Relaxed structures from a DFT study of acetic acid adsorbed on bare rutile SnO2(110)

They can include metastable forms and reference structures, such as a clean host or a free molecule. Learned potentials proposed many of the starting structures, and made any amorphous part.

A slab (C2H4O98Sn48), relaxed in r2SCAN+rVV10 with the first 72 atoms held:
152
Lattice="11.7086 0 0 4.0184 10.9974 0 0 0 34" pbc="T T F"
O 7.163 0.916 5
O 9.784 2.749 5
O 12.405 4.582 5
O 3.318 6.415 5
O 5.939 8.248 5
O 8.56 10.081 5
Sn 5.852 0 6.164
Sn 8.473 1.833 6.164
Sn 11.095 3.666 6.164
Sn 13.716 5.498 6.164
Sn 4.628 7.331 6.164
Sn 7.25 9.164 6.164
O 9.682 0.104 6.285
O 4.644 1.728 6.286
O 12.303 1.937 6.285
O 7.265 3.561 6.286
O 3.216 3.77 6.285
O 9.886 5.394 6.286
O 5.837 5.603 6.285
O 12.507 7.226 6.286
O 8.458 7.436 6.285
O 3.42 9.059 6.286
O 11.079 9.269 6.285
O 6.041 10.892 6.286
Sn 11.706 0 6.57
Sn 2.619 1.833 6.57
Sn 5.24 3.666 6.57
Sn 7.861 5.498 6.57
Sn 10.482 7.331 6.57
Sn 13.104 9.164 6.57
O 7.163 0.916 7.616
O 9.784 2.749 7.616
O 12.405 4.582 7.616
O 3.318 6.415 7.616
O 5.939 8.248 7.616
O 8.56 10.08 7.616
O 11.706 0 8.556
O 2.619 1.833 8.556
O 5.24 3.666 8.556
O 7.861 5.499 8.556
O 10.482 7.332 8.556
O 13.103 9.165 8.556
Sn 7.163 0.916 9.634
Sn 9.784 2.749 9.634
Sn 12.405 4.582 9.634
Sn 3.317 6.415 9.634
Sn 5.939 8.248 9.634
Sn 8.56 10.081 9.634
O 9.226 0.756 9.745
O 5.099 1.077 9.744
O 11.848 2.589 9.745
O 7.72 2.91 9.744
O 2.76 4.421 9.745
O 10.341 4.743 9.744
O 5.381 6.254 9.745
O 12.962 6.576 9.744
O 8.002 8.087 9.745
O 3.875 8.409 9.744
O 10.623 9.92 9.745
O 6.496 10.242 9.744
Sn 1.308 0.916 9.898
Sn 3.929 2.749 9.898
Sn 6.551 4.582 9.898
Sn 9.172 6.415 9.898
Sn 11.793 8.248 9.898
Sn 14.414 10.081 9.898
O 11.706 0 11.166
O 2.619 1.833 11.166
O 5.24 3.666 11.166
O 7.861 5.498 11.166
O 10.482 7.331 11.166
O 13.104 9.164 11.166
O 7.154 0.925 11.713
O 9.808 2.762 11.724
O 12.407 4.579 11.744
O 3.297 6.397 11.724
O 5.933 8.259 11.713
O 8.553 10.09 11.718
Sn 5.853 0.002 12.985
Sn 8.479 1.839 12.966
Sn 11.109 3.679 13.044
Sn 13.698 5.489 13.044
Sn 4.62 7.328 12.966
Sn 7.247 9.164 12.985
O 9.638 0.159 13.118
O 7.307 3.509 13.131
O 5.799 5.663 13.118
O 8.414 7.496 13.127
O 3.454 9.002 13.131
O 11.037 9.33 13.126
O 4.679 1.673 13.156
Sn 2.619 1.833 13.247
O 12.272 1.987 13.166
Sn 5.246 3.672 13.229
O 3.179 3.816 13.166
O 9.921 5.344 13.157
Sn 7.86 5.503 13.25
O 12.542 7.177 13.157
Sn 13.1 9.167 13.25
O 6.08 10.84 13.156
Sn 15.716 10.994 13.229
Sn 10.479 7.335 13.25
O 7.162 0.921 14.322
O 9.773 2.721 14.318
O 3.347 6.415 14.318
O 5.934 8.25 14.322
O 8.56 10.079 14.326
O 12.413 4.571 14.416
O 5.276 3.679 15.242
O 15.7 10.967 15.242
O 2.633 1.811 15.294
O 7.825 5.532 15.267
O 10.446 7.383 15.263
O 13.084 9.209 15.267
Sn 7.154 0.926 16.305
Sn 9.776 2.748 16.297
Sn 3.32 6.421 16.297
Sn 5.932 8.259 16.305
Sn 8.567 10.07 16.305
Sn 12.393 4.599 16.5
O 10.326 4.679 16.473
O 13.027 6.568 16.474
O 9.177 0.814 16.616
Sn 1.254 0.894 16.621
O 5.109 1.03 16.59
O 11.792 2.604 16.56
Sn 3.969 2.792 16.62
O 7.746 2.858 16.589
O 2.764 4.479 16.56
O 5.342 6.32 16.616
O 7.946 8.151 16.618
O 3.914 8.366 16.589
O 10.582 9.995 16.618
O 6.536 10.215 16.591
Sn 6.562 4.6 16.728
Sn 9.175 6.408 16.706
Sn 11.798 8.243 16.705
Sn 14.393 10.076 16.727
O 2.616 1.837 17.861
O 5.242 3.646 17.866
O 7.87 5.505 17.895
O 10.473 7.344 17.867
O 13.094 9.158 17.895
O 4.034 10.987 17.866
O 12.247 4.802 18.527
H 2.212 2.423 18.616
C 12.661 4.238 19.618
O 1.667 3.234 19.693
H 12.467 5.979 20.823
H 11.087 4.909 20.873
C 12.178 4.928 20.86
H 12.578 4.445 21.746

A slab (C2H4O98Sn48), relaxed in r2SCAN+rVV10 with the first 72 atoms held:
152
Lattice="11.7086 0 0 4.0184 10.9974 0 0 0 34" pbc="T T F"
O 7.163 0.916 5
O 9.784 2.749 5
O 12.405 4.582 5
O 3.318 6.415 5
O 5.939 8.248 5
O 8.56 10.081 5
Sn 5.852 0 6.164
Sn 8.473 1.833 6.164
Sn 11.095 3.666 6.164
Sn 13.716 5.498 6.164
Sn 4.628 7.331 6.164
Sn 7.25 9.164 6.164
O 9.682 0.104 6.285
O 4.644 1.728 6.286
O 12.303 1.937 6.285
O 7.265 3.561 6.286
O 3.216 3.77 6.285
O 9.886 5.394 6.286
O 5.837 5.603 6.285
O 12.507 7.226 6.286
O 8.458 7.436 6.285
O 3.42 9.059 6.286
O 11.079 9.269 6.285
O 6.041 10.892 6.286
Sn 11.706 0 6.57
Sn 2.619 1.833 6.57
Sn 5.24 3.666 6.57
Sn 7.861 5.498 6.57
Sn 10.482 7.331 6.57
Sn 13.104 9.164 6.57
O 7.163 0.916 7.616
O 9.784 2.749 7.616
O 12.405 4.582 7.616
O 3.318 6.415 7.616
O 5.939 8.248 7.616
O 8.56 10.08 7.616
O 11.706 0 8.556
O 2.619 1.833 8.556
O 5.24 3.666 8.556
O 7.861 5.499 8.556
O 10.482 7.332 8.556
O 13.103 9.165 8.556
Sn 7.163 0.916 9.634
Sn 9.784 2.749 9.634
Sn 12.405 4.582 9.634
Sn 3.317 6.415 9.634
Sn 5.939 8.248 9.634
Sn 8.56 10.081 9.634
O 9.226 0.756 9.745
O 5.099 1.077 9.744
O 11.848 2.589 9.745
O 7.72 2.91 9.744
O 2.76 4.421 9.745
O 10.341 4.743 9.744
O 5.381 6.254 9.745
O 12.962 6.576 9.744
O 8.002 8.087 9.745
O 3.875 8.409 9.744
O 10.623 9.92 9.745
O 6.496 10.242 9.744
Sn 1.308 0.916 9.898
Sn 3.929 2.749 9.898
Sn 6.551 4.582 9.898
Sn 9.172 6.415 9.898
Sn 11.793 8.248 9.898
Sn 14.414 10.081 9.898
O 11.706 0 11.166
O 2.619 1.833 11.166
O 5.24 3.666 11.166
O 7.861 5.498 11.166
O 10.482 7.331 11.166
O 13.104 9.164 11.166
O 7.164 0.914 11.744
O 9.764 2.731 11.724
O 12.399 4.593 11.714
O 3.31 6.425 11.718
O 5.93 8.257 11.714
O 8.583 10.094 11.724
Sn 5.866 0.013 13.044
Sn 8.455 1.824 13.044
Sn 11.086 3.662 12.966
Sn 13.713 5.499 12.985
Sn 4.628 7.334 12.985
Sn 7.255 9.171 12.966
O 12.265 1.997 13.118
O 3.172 3.831 13.127
O 9.92 5.337 13.132
O 5.795 5.665 13.127
O 8.414 7.492 13.118
O 6.083 10.841 13.132
Sn 0.003 0.007 13.229
O 9.645 0.151 13.166
O 4.678 1.679 13.158
Sn 2.617 1.838 13.25
O 7.299 3.511 13.158
Sn 7.857 5.502 13.25
O 12.546 7.175 13.157
Sn 10.473 7.329 13.229
O 3.455 9.005 13.157
Sn 13.103 9.165 13.247
O 11.048 9.319 13.166
Sn 5.237 3.67 13.25
O 9.813 2.75 14.318
O 12.4 4.584 14.322
O 3.318 6.414 14.326
O 5.938 8.253 14.322
O 8.549 10.054 14.318
O 7.17 0.905 14.416
O 0.033 0.014 15.242
O 10.457 7.303 15.242
O 2.582 1.867 15.267
O 5.203 3.718 15.263
O 7.841 5.544 15.267
O 13.118 9.144 15.295
Sn 9.786 2.756 16.297
Sn 12.397 4.594 16.305
Sn 3.324 6.405 16.306
Sn 5.929 8.259 16.305
Sn 8.552 10.081 16.297
Sn 7.15 0.934 16.5
O 5.083 1.014 16.474
O 7.784 2.903 16.474
O 9.229 0.814 16.561
O 11.808 2.656 16.616
O 2.703 4.487 16.619
O 10.38 4.701 16.589
O 5.339 6.33 16.619
O 13.002 6.55 16.591
O 7.953 8.147 16.617
Sn 11.738 8.226 16.621
O 3.885 8.362 16.591
O 10.567 9.937 16.561
Sn 14.453 10.125 16.621
O 6.522 10.191 16.589
Sn 1.319 0.935 16.728
Sn 3.932 2.743 16.705
Sn 6.555 4.578 16.706
Sn 9.15 6.411 16.728
O 2.627 1.84 17.895
O 5.23 3.679 17.867
O 7.851 5.493 17.895
O 10.499 7.323 17.866
O 13.099 9.169 17.862
O 4.018 10.978 17.866
O 7.008 1.139 18.527
H 12.69 9.751 18.617
C 7.403 0.563 19.619
O 12.124 10.548 19.694
H 5.831 1.316 20.835
C 6.92 1.254 20.86
H 7.288 2.281 20.86
H 7.256 0.727 21.747

A slab (C2H4O98Sn48), relaxed in r2SCAN+rVV10 with the first 72 atoms held:
152
Lattice="11.7086 0 0 4.0184 10.9974 0 0 0 34" pbc="T T F"
O 7.163 0.916 5
O 9.784 2.749 5
O 12.405 4.582 5
O 3.318 6.415 5
O 5.939 8.248 5
O 8.56 10.081 5
Sn 5.852 0 6.164
Sn 8.473 1.833 6.164
Sn 11.095 3.666 6.164
Sn 13.716 5.498 6.164
Sn 4.628 7.331 6.164
Sn 7.25 9.164 6.164
O 9.682 0.104 6.285
O 4.644 1.728 6.286
O 12.303 1.937 6.285
O 7.265 3.561 6.286
O 3.216 3.77 6.285
O 9.886 5.394 6.286
O 5.837 5.603 6.285
O 12.507 7.226 6.286
O 8.458 7.436 6.285
O 3.42 9.059 6.286
O 11.079 9.269 6.285
O 6.041 10.892 6.286
Sn 11.706 0 6.57
Sn 2.619 1.833 6.57
Sn 5.24 3.666 6.57
Sn 7.861 5.498 6.57
Sn 10.482 7.331 6.57
Sn 13.104 9.164 6.57
O 7.163 0.916 7.616
O 9.784 2.749 7.616
O 12.405 4.582 7.616
O 3.318 6.415 7.616
O 5.939 8.248 7.616
O 8.56 10.08 7.616
O 11.706 0 8.556
O 2.619 1.833 8.556
O 5.24 3.666 8.556
O 7.861 5.499 8.556
O 10.482 7.332 8.556
O 13.103 9.165 8.556
Sn 7.163 0.916 9.634
Sn 9.784 2.749 9.634
Sn 12.405 4.582 9.634
Sn 3.317 6.415 9.634
Sn 5.939 8.248 9.634
Sn 8.56 10.081 9.634
O 9.226 0.756 9.745
O 5.099 1.077 9.744
O 11.848 2.589 9.745
O 7.72 2.91 9.744
O 2.76 4.421 9.745
O 10.341 4.743 9.744
O 5.381 6.254 9.745
O 12.962 6.576 9.744
O 8.002 8.087 9.745
O 3.875 8.409 9.744
O 10.623 9.92 9.745
O 6.496 10.242 9.744
Sn 1.308 0.916 9.898
Sn 3.929 2.749 9.898
Sn 6.551 4.582 9.898
Sn 9.172 6.415 9.898
Sn 11.793 8.248 9.898
Sn 14.414 10.081 9.898
O 11.706 0 11.166
O 2.619 1.833 11.166
O 5.24 3.666 11.166
O 7.861 5.498 11.166
O 10.482 7.331 11.166
O 13.104 9.164 11.166
O 7.165 0.956 11.726
O 9.766 2.771 11.742
O 12.367 4.592 11.719
O 3.317 6.428 11.714
O 5.934 8.255 11.722
O 8.551 10.089 11.718
Sn 5.854 0.008 12.971
Sn 8.481 1.849 13.048
Sn 11.073 3.663 13.042
Sn 13.708 5.501 12.96
Sn 4.622 7.342 12.989
Sn 7.243 9.177 12.989
O 9.642 0.162 13.127
O 12.261 1.993 13.125
O 3.173 3.829 13.087
O 5.794 5.667 13.137
O 8.41 7.5 13.129
O 11.039 9.331 13.089
O 4.674 1.674 13.157
Sn 2.607 1.845 13.249
O 7.292 3.527 13.195
Sn 5.223 3.671 13.222
O 9.91 5.358 13.185
Sn 7.851 5.516 13.241
O 12.544 7.179 13.162
Sn 10.48 7.352 13.233
O 3.454 9.009 13.159
O 6.076 10.843 13.158
Sn 11.696 0.013 13.255
Sn 13.096 9.179 13.252
O 7.162 0.856 14.32
O 12.469 4.556 14.298
O 3.33 6.402 14.325
O 5.945 8.243 14.334
O 8.568 10.066 14.335
O 9.803 2.718 14.399
O 5.117 3.722 15.232
O 10.438 7.483 15.245
O 11.691 0.015 15.277
O 2.584 1.869 15.271
O 7.779 5.62 15.294
O 13.071 9.217 15.274
O 10.398 4.811 16.191
Sn 7.149 0.925 16.305
O 7.656 2.88 16.261
Sn 12.401 4.606 16.277
Sn 3.32 6.424 16.308
Sn 5.92 8.277 16.314
Sn 8.553 10.079 16.319
Sn 9.734 2.838 16.48
O 12.997 6.551 16.541
O 5.116 1.041 16.568
O 11.801 2.706 16.627
O 2.711 4.504 16.646
Sn 6.49 4.54 16.564
Sn 9.221 6.431 16.609
O 3.899 8.362 16.585
O 6.534 10.203 16.581
O 9.139 0.848 16.666
Sn 1.269 0.958 16.72
Sn 3.887 2.752 16.719
O 5.368 6.324 16.661
O 7.941 8.117 16.696
Sn 11.792 8.27 16.724
O 10.559 9.988 16.677
Sn 14.38 10.125 16.726
O 2.616 1.815 17.898
O 5.221 3.715 17.852
O 8.005 5.2 17.852
O 10.491 7.269 17.867
O 13.112 9.149 17.898
O 4.018 10.99 17.889
O 9.643 3.513 18.398
C 8.578 4.133 18.898
O 7.562 3.218 19.088
H 6.69 3.626 19.223
H 9.651 5.728 19.848
C 8.912 4.972 20.109
H 8.014 5.456 20.492
H 9.321 4.31 20.872

A slab (C2H4O98Sn48), relaxed in r2SCAN+rVV10 with the first 72 atoms held:
152
Lattice="11.7086 0 0 4.0184 10.9974 0 0 0 34" pbc="T T F"
O 7.163 0.916 5
O 9.784 2.749 5
O 12.405 4.582 5
O 3.318 6.415 5
O 5.939 8.248 5
O 8.56 10.081 5
Sn 5.852 0 6.164
Sn 8.473 1.833 6.164
Sn 11.095 3.666 6.164
Sn 13.716 5.498 6.164
Sn 4.628 7.331 6.164
Sn 7.25 9.164 6.164
O 9.682 0.104 6.285
O 4.644 1.728 6.286
O 12.303 1.937 6.285
O 7.265 3.561 6.286
O 3.216 3.77 6.285
O 9.886 5.394 6.286
O 5.837 5.603 6.285
O 12.507 7.226 6.286
O 8.458 7.436 6.285
O 3.42 9.059 6.286
O 11.079 9.269 6.285
O 6.041 10.892 6.286
Sn 11.706 0 6.57
Sn 2.619 1.833 6.57
Sn 5.24 3.666 6.57
Sn 7.861 5.498 6.57
Sn 10.482 7.331 6.57
Sn 13.104 9.164 6.57
O 7.163 0.916 7.616
O 9.784 2.749 7.616
O 12.405 4.582 7.616
O 3.318 6.415 7.616
O 5.939 8.248 7.616
O 8.56 10.08 7.616
O 11.706 0 8.556
O 2.619 1.833 8.556
O 5.24 3.666 8.556
O 7.861 5.499 8.556
O 10.482 7.332 8.556
O 13.103 9.165 8.556
Sn 7.163 0.916 9.634
Sn 9.784 2.749 9.634
Sn 12.405 4.582 9.634
Sn 3.317 6.415 9.634
Sn 5.939 8.248 9.634
Sn 8.56 10.081 9.634
O 9.226 0.756 9.745
O 5.099 1.077 9.744
O 11.848 2.589 9.745
O 7.72 2.91 9.744
O 2.76 4.421 9.745
O 10.341 4.743 9.744
O 5.381 6.254 9.745
O 12.962 6.576 9.744
O 8.002 8.087 9.745
O 3.875 8.409 9.744
O 10.623 9.92 9.745
O 6.496 10.242 9.744
Sn 1.308 0.916 9.898
Sn 3.929 2.749 9.898
Sn 6.551 4.582 9.898
Sn 9.172 6.415 9.898
Sn 11.793 8.248 9.898
Sn 14.414 10.081 9.898
O 11.706 0 11.166
O 2.619 1.833 11.166
O 5.24 3.666 11.166
O 7.861 5.498 11.166
O 10.482 7.331 11.166
O 13.104 9.164 11.166
O 7.167 0.936 11.72
O 9.808 2.755 11.74
O 12.392 4.563 11.739
O 3.308 6.398 11.721
O 5.931 8.26 11.718
O 8.552 10.093 11.716
Sn 5.859 0.005 12.974
Sn 8.488 1.844 13.008
Sn 13.699 5.49 13.005
Sn 4.62 7.328 12.977
Sn 7.248 9.165 12.984
O 9.639 0.151 13.132
O 7.303 3.514 13.137
Sn 11.093 3.668 13.081
O 5.795 5.665 13.113
O 12.542 7.177 13.146
O 8.415 7.499 13.126
O 3.451 8.994 13.118
O 11.04 9.333 13.119
O 4.681 1.675 13.156
Sn 2.623 1.833 13.242
O 12.278 1.98 13.185
Sn 5.248 3.674 13.223
O 3.182 3.814 13.168
O 9.919 5.35 13.161
Sn 7.859 5.504 13.247
Sn 10.481 7.339 13.245
O 6.083 10.842 13.16
Sn 15.714 10.988 13.222
Sn 13.099 9.163 13.252
O 7.149 0.912 14.326
O 3.331 6.413 14.328
O 5.934 8.252 14.329
O 8.562 10.084 14.322
O 9.76 2.72 14.374
O 12.441 4.598 14.369
O 5.269 3.7 15.239
O 4.008 10.892 15.227
O 2.682 1.784 15.306
O 7.792 5.567 15.26
O 10.445 7.43 15.257
O 13.093 9.168 15.275
Sn 7.165 0.925 16.308
O 11.857 2.593 16.319
O 10.346 4.733 16.286
Sn 3.318 6.41 16.31
Sn 5.93 8.255 16.311
Sn 8.568 10.075 16.299
Sn 9.798 2.763 16.428
Sn 12.375 4.585 16.415
O 9.173 0.797 16.587
Sn 1.238 0.887 16.553
O 5.11 1.033 16.61
Sn 3.988 2.802 16.597
O 7.73 2.853 16.574
O 2.738 4.459 16.597
O 5.341 6.313 16.632
O 13.024 6.534 16.577
O 7.948 8.157 16.63
O 3.913 8.358 16.625
O 10.578 9.993 16.641
O 6.535 10.219 16.603
Sn 6.577 4.593 16.731
Sn 9.184 6.407 16.661
Sn 11.796 8.24 16.719
Sn 14.384 10.079 16.73
O 11.712 0.047 17.846
O 2.616 1.823 17.88
O 5.227 3.66 17.87
O 7.909 5.489 17.881
O 10.495 7.284 17.868
O 13.094 9.156 17.907
O 10.124 3.07 18.498
O 12.047 4.295 18.5
H 2.289 2.3 18.651
C 11.022 3.772 19.054
C 10.845 4.042 20.511
H 10.214 4.934 20.576
H 10.324 3.221 20.995
H 11.796 4.262 20.987

A slab (C2H4O98Sn48), relaxed in r2SCAN+rVV10 with the first 72 atoms held:
152
Lattice="11.7086 0 0 4.0184 10.9974 0 0 0 34" pbc="T T F"
O 7.163 0.916 5
O 9.784 2.749 5
O 12.405 4.582 5
O 3.318 6.415 5
O 5.939 8.248 5
O 8.56 10.081 5
Sn 5.852 0 6.164
Sn 8.473 1.833 6.164
Sn 11.095 3.666 6.164
Sn 13.716 5.498 6.164
Sn 4.628 7.331 6.164
Sn 7.25 9.164 6.164
O 9.682 0.104 6.285
O 4.644 1.728 6.286
O 12.303 1.937 6.285
O 7.265 3.561 6.286
O 3.216 3.77 6.285
O 9.886 5.394 6.286
O 5.837 5.603 6.285
O 12.507 7.226 6.286
O 8.458 7.436 6.285
O 3.42 9.059 6.286
O 11.079 9.269 6.285
O 6.041 10.892 6.286
Sn 11.706 0 6.57
Sn 2.619 1.833 6.57
Sn 5.24 3.666 6.57
Sn 7.861 5.498 6.57
Sn 10.482 7.331 6.57
Sn 13.104 9.164 6.57
O 7.163 0.916 7.616
O 9.784 2.749 7.616
O 12.405 4.582 7.616
O 3.318 6.415 7.616
O 5.939 8.248 7.616
O 8.56 10.08 7.616
O 11.706 0 8.556
O 2.619 1.833 8.556
O 5.24 3.666 8.556
O 7.861 5.499 8.556
O 10.482 7.332 8.556
O 13.103 9.165 8.556
Sn 7.163 0.916 9.634
Sn 9.784 2.749 9.634
Sn 12.405 4.582 9.634
Sn 3.317 6.415 9.634
Sn 5.939 8.248 9.634
Sn 8.56 10.081 9.634
O 9.226 0.756 9.745
O 5.099 1.077 9.744
O 11.848 2.589 9.745
O 7.72 2.91 9.744
O 2.76 4.421 9.745
O 10.341 4.743 9.744
O 5.381 6.254 9.745
O 12.962 6.576 9.744
O 8.002 8.087 9.745
O 3.875 8.409 9.744
O 10.623 9.92 9.745
O 6.496 10.242 9.744
Sn 1.308 0.916 9.898
Sn 3.929 2.749 9.898
Sn 6.551 4.582 9.898
Sn 9.172 6.415 9.898
Sn 11.793 8.248 9.898
Sn 14.414 10.081 9.898
O 11.706 0 11.166
O 2.619 1.833 11.166
O 5.24 3.666 11.166
O 7.861 5.498 11.166
O 10.482 7.331 11.166
O 13.104 9.164 11.166
O 7.139 0.904 11.724
O 9.792 2.74 11.714
O 12.412 4.573 11.718
O 3.323 6.404 11.714
O 5.959 8.266 11.724
O 8.558 10.084 11.744
Sn 8.467 1.826 12.966
Sn 11.094 3.663 12.985
Sn 2.009 5.498 12.985
Sn 4.636 7.335 12.966
Sn 7.267 9.173 13.044
Sn 9.856 10.984 13.044
O 9.639 0.156 13.132
O 7.308 3.505 13.118
O 9.927 5.332 13.127
O 5.802 5.66 13.132
O 12.55 7.166 13.127
O 3.457 9 13.118
O 4.674 1.678 13.166
Sn 2.619 1.832 13.247
O 12.267 1.992 13.156
Sn 5.249 3.668 13.229
O 3.176 3.822 13.157
Sn 7.865 5.495 13.25
O 8.423 7.486 13.158
Sn 13.105 9.159 13.25
O 11.044 9.318 13.157
O 6.077 10.847 13.166
Sn 15.719 10.99 13.229
Sn 10.485 7.327 13.25
O 7.173 0.943 14.318
O 9.784 2.744 14.322
O 12.404 4.583 14.326
O 3.323 6.413 14.322
O 5.91 8.247 14.318
O 8.552 10.092 14.416
O 5.265 3.694 15.242
O 15.689 10.983 15.242
O 2.604 1.853 15.295
O 7.881 5.452 15.267
O 10.519 7.279 15.263
O 13.14 9.13 15.267
Sn 7.17 0.916 16.297
Sn 9.793 2.738 16.305
Sn 12.398 4.592 16.306
Sn 3.325 6.402 16.305
Sn 5.936 8.24 16.297
O 7.938 8.094 16.473
O 10.64 9.983 16.474
Sn 8.573 10.062 16.499
O 9.2 0.806 16.589
Sn 1.269 0.872 16.621
O 5.155 1.06 16.561
O 11.838 2.634 16.591
Sn 3.985 2.77 16.621
O 7.77 2.85 16.616
O 2.72 4.446 16.591
O 10.383 4.667 16.619
O 5.343 6.296 16.589
O 13.019 6.51 16.619
O 3.914 8.341 16.616
O 6.493 10.183 16.56
Sn 6.572 4.585 16.728
Sn 9.167 6.419 16.705
Sn 11.79 8.253 16.706
Sn 14.403 10.061 16.728
O 11.704 0.018 17.866
O 2.623 1.826 17.862
O 5.224 3.673 17.866
O 7.871 5.504 17.895
O 10.492 7.317 17.867
O 13.095 9.157 17.895
O 8.715 9.857 18.526
H 3.033 1.245 18.617
C 8.324 10.435 19.618
O 3.601 0.449 19.693
H 8.54 8.7 20.829
C 8.821 9.753 20.859
H 9.911 9.783 20.864
H 8.424 10.236 21.746

A slab (C2H4O98Sn48), relaxed in r2SCAN+rVV10 with the first 72 atoms held:
152
Lattice="11.7086 0 0 4.0184 10.9974 0 0 0 34" pbc="T T F"
O 7.163 0.916 5
O 9.784 2.749 5
O 12.405 4.582 5
O 3.318 6.415 5
O 5.939 8.248 5
O 8.56 10.081 5
Sn 5.852 0 6.164
Sn 8.473 1.833 6.164
Sn 11.095 3.666 6.164
Sn 13.716 5.498 6.164
Sn 4.628 7.331 6.164
Sn 7.25 9.164 6.164
O 9.682 0.104 6.285
O 4.644 1.728 6.286
O 12.303 1.937 6.285
O 7.265 3.561 6.286
O 3.216 3.77 6.285
O 9.886 5.394 6.286
O 5.837 5.603 6.285
O 12.507 7.226 6.286
O 8.458 7.436 6.285
O 3.42 9.059 6.286
O 11.079 9.269 6.285
O 6.041 10.892 6.286
Sn 11.706 0 6.57
Sn 2.619 1.833 6.57
Sn 5.24 3.666 6.57
Sn 7.861 5.498 6.57
Sn 10.482 7.331 6.57
Sn 13.104 9.164 6.57
O 7.163 0.916 7.616
O 9.784 2.749 7.616
O 12.405 4.582 7.616
O 3.318 6.415 7.616
O 5.939 8.248 7.616
O 8.56 10.08 7.616
O 11.706 0 8.556
O 2.619 1.833 8.556
O 5.24 3.666 8.556
O 7.861 5.499 8.556
O 10.482 7.332 8.556
O 13.103 9.165 8.556
Sn 7.163 0.916 9.634
Sn 9.784 2.749 9.634
Sn 12.405 4.582 9.634
Sn 3.317 6.415 9.634
Sn 5.939 8.248 9.634
Sn 8.56 10.081 9.634
O 9.226 0.756 9.745
O 5.099 1.077 9.744
O 11.848 2.589 9.745
O 7.72 2.91 9.744
O 2.76 4.421 9.745
O 10.341 4.743 9.744
O 5.381 6.254 9.745
O 12.962 6.576 9.744
O 8.002 8.087 9.745
O 3.875 8.409 9.744
O 10.623 9.92 9.745
O 6.496 10.242 9.744
Sn 1.308 0.916 9.898
Sn 3.929 2.749 9.898
Sn 6.551 4.582 9.898
Sn 9.172 6.415 9.898
Sn 11.793 8.248 9.898
Sn 14.414 10.081 9.898
O 11.706 0 11.166
O 2.619 1.833 11.166
O 5.24 3.666 11.166
O 7.861 5.498 11.166
O 10.482 7.331 11.166
O 13.104 9.164 11.166
O 7.172 0.936 11.725
O 9.775 2.76 11.737
O 12.38 4.581 11.718
O 3.313 6.427 11.711
O 5.935 8.255 11.719
O 8.556 10.088 11.716
Sn 5.854 0.009 12.973
Sn 8.482 1.843 13.03
Sn 11.077 3.661 13.027
Sn 13.71 5.5 12.96
Sn 4.625 7.337 12.984
Sn 7.247 9.172 12.985
O 9.643 0.159 13.141
O 4.68 1.676 13.149
O 12.262 1.993 13.141
O 3.175 3.829 13.117
O 5.79 5.664 13.119
O 8.416 7.5 13.127
O 11.038 9.331 13.118
O 6.079 10.84 13.148
O 7.296 3.511 13.162
Sn 5.232 3.671 13.243
O 9.921 5.352 13.169
Sn 7.853 5.505 13.231
O 12.541 7.175 13.155
Sn 10.478 7.346 13.242
O 3.455 9.005 13.151
Sn 11.702 0.005 13.255
Sn 2.614 1.84 13.25
Sn 13.099 9.171 13.255
O 7.159 0.887 14.33
O 12.441 4.575 14.301
O 3.32 6.408 14.317
O 5.943 8.245 14.329
O 8.567 10.077 14.326
O 9.785 2.734 14.393
O 7.803 5.555 15.239
O 2.617 1.846 15.27
O 5.195 3.7 15.261
O 10.446 7.423 15.267
O 13.076 9.184 15.278
O 15.722 10.993 15.273
Sn 7.167 0.902 16.31
Sn 12.413 4.584 16.274
Sn 3.319 6.42 16.298
Sn 5.928 8.262 16.311
Sn 8.55 10.092 16.306
O 10.393 4.753 16.377
Sn 9.769 2.79 16.451
O 7.71 2.854 16.512
O 9.17 0.817 16.634
O 5.139 1.026 16.58
O 11.823 2.669 16.582
O 2.725 4.489 16.623
O 5.341 6.323 16.625
Sn 9.157 6.419 16.626
O 13.002 6.527 16.56
O 7.959 8.151 16.637
O 3.902 8.361 16.589
O 6.528 10.195 16.591
Sn 1.292 0.935 16.715
Sn 3.925 2.751 16.722
Sn 6.532 4.576 16.671
Sn 11.784 8.233 16.735
O 10.564 9.961 16.674
Sn 14.394 10.094 16.721
O 7.896 5.444 17.83
O 11.7 0.003 17.885
O 2.627 1.818 17.889
O 5.255 3.659 17.887
O 10.524 7.168 17.888
O 13.102 9.141 17.898
O 9.808 3.188 18.56
H 10.366 5.524 19.093
C 9.356 3.903 19.474
H 7.329 3.538 19.772
O 9.846 5.068 19.796
C 8.256 3.428 20.346
H 8.393 2.372 20.57
H 8.177 4.023 21.252
